Relaxed point defects in YCa2Th3Sb6 (P-31m)

Each is one defect in a periodic cell, named by the atoms that it adds and removes. Nearby atoms may have rearranged, and its site needn't be the most stable one. Unless it was free, the lattice is the bulk crystal's, which may come from another functional.

One Ca vacancy (Ca7Sb24Th12Y4), relaxed in r2SCAN:
47
Lattice="0 13.3962 7.6987 -7.7343 -13.3962 0 11.6014 6.6981 7.6987" pbc="T T T"
Y -7.725 -13.372 0.007
Sb -5.089 -8.907 1.947
Sb -1.282 -2.219 1.923
Th -0.003 4.458 3.685
Th -3.865 -6.711 3.841
Th 3.873 2.236 3.846
Th 0.008 -4.448 3.86
Th -3.87 -2.233 3.856
Th -0.012 -0.006 3.853
Sb 1.26 2.229 5.733
Sb -2.567 4.492 5.733
Sb 1.308 6.681 5.735
Sb 1.316 -6.707 5.766
Sb -2.598 -4.491 5.771
Sb -6.459 -2.219 5.772
Sb 1.222 -2.214 5.755
Sb -2.56 -0.012 5.79
Sb 5.213 0.06 5.751
Sb 5.154 4.5 5.78
Ca 0.012 -4.45 7.706
Y 0.02 -0.012 7.699
Ca -3.887 2.244 7.699
Ca 3.86 2.215 7.691
Ca 0 4.469 7.661
Ca 7.738 4.463 7.699
Y 3.856 6.705 7.699
Ca 0.015 8.922 7.699
Ca 3.864 11.162 7.736
Sb 2.528 0.048 9.642
Sb -1.27 2.223 9.607
Sb 6.466 2.214 9.632
Sb 2.59 4.496 9.627
Sb -1.308 6.703 9.626
Sb 6.414 6.682 9.617
Sb 10.289 8.852 9.647
Sb 2.602 8.923 9.663
Sb 6.434 11.19 9.664
Sb 2.561 13.374 9.664
Th 3.856 2.217 11.538
Th -0.001 4.468 11.541
Th 7.734 13.41 11.544
Th 3.879 6.703 11.556
Th 7.734 8.923 11.551
Th 3.872 11.17 11.713
Sb 5.169 8.861 13.451
Sb 9.015 15.616 13.475
Y 7.718 13.376 15.39

One Y vacancy (Ca8Sb24Th12Y3), relaxed in r2SCAN:
47
Lattice="0 13.3962 7.6987 -7.7343 -13.3962 0 11.6014 6.6981 7.6987" pbc="T T T"
Y -3.867 -6.698 0
Sb -5.137 -8.898 1.942
Sb -1.342 -2.324 2.003
Th -0.002 -0.003 3.64
Th 3.877 2.224 3.849
Th -0.013 4.469 3.849
Th -3.868 -6.699 3.857
Th -0.018 -4.475 3.856
Th -3.867 -2.253 3.856
Sb 1.194 -6.712 5.693
Sb -6.41 -2.322 5.693
Sb 1.256 -2.172 5.719
Sb -2.509 0.001 5.719
Sb 1.259 2.181 5.719
Sb -2.604 -4.511 5.806
Sb 5.201 0.018 5.785
Sb -2.585 4.513 5.785
Sb 5.134 4.493 5.785
Sb 1.324 6.693 5.785
Y 0.001 0.002 7.646
Ca 3.859 -2.263 7.689
Ca -3.889 2.211 7.689
Ca 3.85 2.243 7.699
Ca 0.017 4.455 7.699
Ca 7.756 4.487 7.708
Ca 7.769 8.911 7.699
Ca 0.008 8.961 7.708
Ca 3.832 11.184 7.699
Y 3.866 6.696 7.752
Sb 2.543 0.005 9.612
Sb -1.267 2.205 9.612
Sb 6.452 2.185 9.612
Sb -1.334 6.68 9.612
Sb 6.471 11.209 9.592
Sb 2.608 4.518 9.678
Sb 6.376 6.697 9.678
Sb 2.611 8.87 9.678
Sb 10.277 9.02 9.704
Sb 2.673 13.41 9.704
Th 3.88 2.229 11.548
Th -0.01 4.474 11.548
Th 7.734 8.951 11.542
Th 3.885 11.173 11.542
Th 7.735 13.397 11.54
Th 3.869 6.701 11.758
Sb 5.209 9.022 13.394
Sb 9.004 15.596 13.455

One Th vacancy (Ca8Sb24Th11Y4), relaxed in r2SCAN:
47
Lattice="0 13.3962 7.6987 -7.7343 -13.3962 0 11.6014 6.6981 7.6987" pbc="T T T"
Sb -5.022 -8.9 1.9
Sb -1.273 -2.217 1.954
Th -3.948 -6.752 3.842
Th -0.01 -4.46 3.849
Th -3.869 -2.232 3.849
Th 3.781 2.282 3.849
Th 0.006 0.097 3.857
Sb 1.304 -6.732 5.723
Sb -2.583 -4.487 5.744
Sb -6.458 -2.203 5.75
Sb 1.28 -2.224 5.761
Sb -2.554 -0.011 5.761
Sb 5.186 0.032 5.754
Sb 1.33 2.101 5.799
Sb -2.726 4.485 5.8
Sb 5.155 4.51 5.764
Sb 1.405 6.843 5.845
Ca -0.007 4.465 7.447
Y 3.849 -6.694 7.691
Ca -0.01 -4.484 7.679
Y 0.037 0.032 7.707
Ca -3.876 2.235 7.703
Ca 3.861 2.239 7.694
Ca 7.739 4.468 7.69
Y -3.877 6.65 7.69
Y 3.855 6.711 7.707
Ca 0.011 8.949 7.718
Ca 3.867 11.158 7.708
Ca 3.864 -2.226 7.951
Sb 2.487 0.118 9.598
Sb -1.302 2.191 9.643
Sb 6.467 2.218 9.636
Sb 2.582 4.506 9.632
Sb -1.301 6.701 9.636
Sb 6.413 6.695 9.647
Sb 10.245 8.758 9.553
Sb 6.45 11.181 9.634
Sb 2.539 13.375 9.634
Sb 2.615 8.935 9.674
Th 3.859 2.11 11.548
Th -0.008 4.447 11.478
Th 3.886 6.687 11.548
Th 7.837 8.999 11.548
Th 7.79 13.364 11.548
Th 3.879 11.18 11.618
Sb 5.123 8.907 13.464
Sb 9.011 15.616 13.462

One Sb vacancy (Ca8Sb23Th12Y4), relaxed in r2SCAN:
47
Lattice="0 13.3962 7.6987 -7.7343 -13.3962 0 11.6014 6.6981 7.6987" pbc="T T T"
Sb -5.126 -8.961 1.941
Sb -1.239 -2.176 1.919
Th -0.006 -4.449 3.841
Th -3.867 -2.227 3.838
Th 0.054 0.002 3.848
Th -3.866 -6.699 3.854
Th 3.88 2.227 3.897
Th 0.005 4.464 3.859
Sb 1.28 -6.699 5.75
Sb -2.511 0.004 5.747
Sb -2.595 -4.48 5.769
Sb -6.447 -2.173 5.779
Sb 1.284 -2.21 5.773
Sb 5.189 -0.005 5.787
Sb 1.28 2.208 5.774
Sb -2.599 4.468 5.774
Sb 5.128 4.464 5.769
Sb 1.31 6.699 5.773
Y 3.741 -6.694 7.614
Ca -0.009 -4.456 7.696
Ca -3.854 -2.231 7.679
Ca 3.878 -2.235 7.721
Y 0.001 -0.002 7.71
Ca -3.865 2.229 7.685
Ca 3.867 2.228 7.718
Ca -0.012 4.462 7.7
Ca 7.727 4.455 7.696
Y -3.856 6.687 7.706
Y 3.861 6.708 7.701
Ca 0.009 8.944 7.698
Sb 2.554 -0.001 9.64
Sb -1.327 2.181 9.63
Sb 6.463 2.206 9.63
Sb 2.577 4.489 9.62
Sb -1.308 6.703 9.63
Sb 6.423 6.7 9.614
Sb 10.36 8.887 9.624
Sb 2.604 8.971 9.629
Sb 6.418 11.199 9.634
Th -0.003 4.458 11.539
Th 3.863 6.704 11.518
Th 7.743 8.923 11.537
Th 3.869 2.241 11.557
Th 3.883 11.158 11.598
Th 7.739 13.392 11.559
Sb 5.138 8.909 13.476
Sb 9.011 15.609 13.474
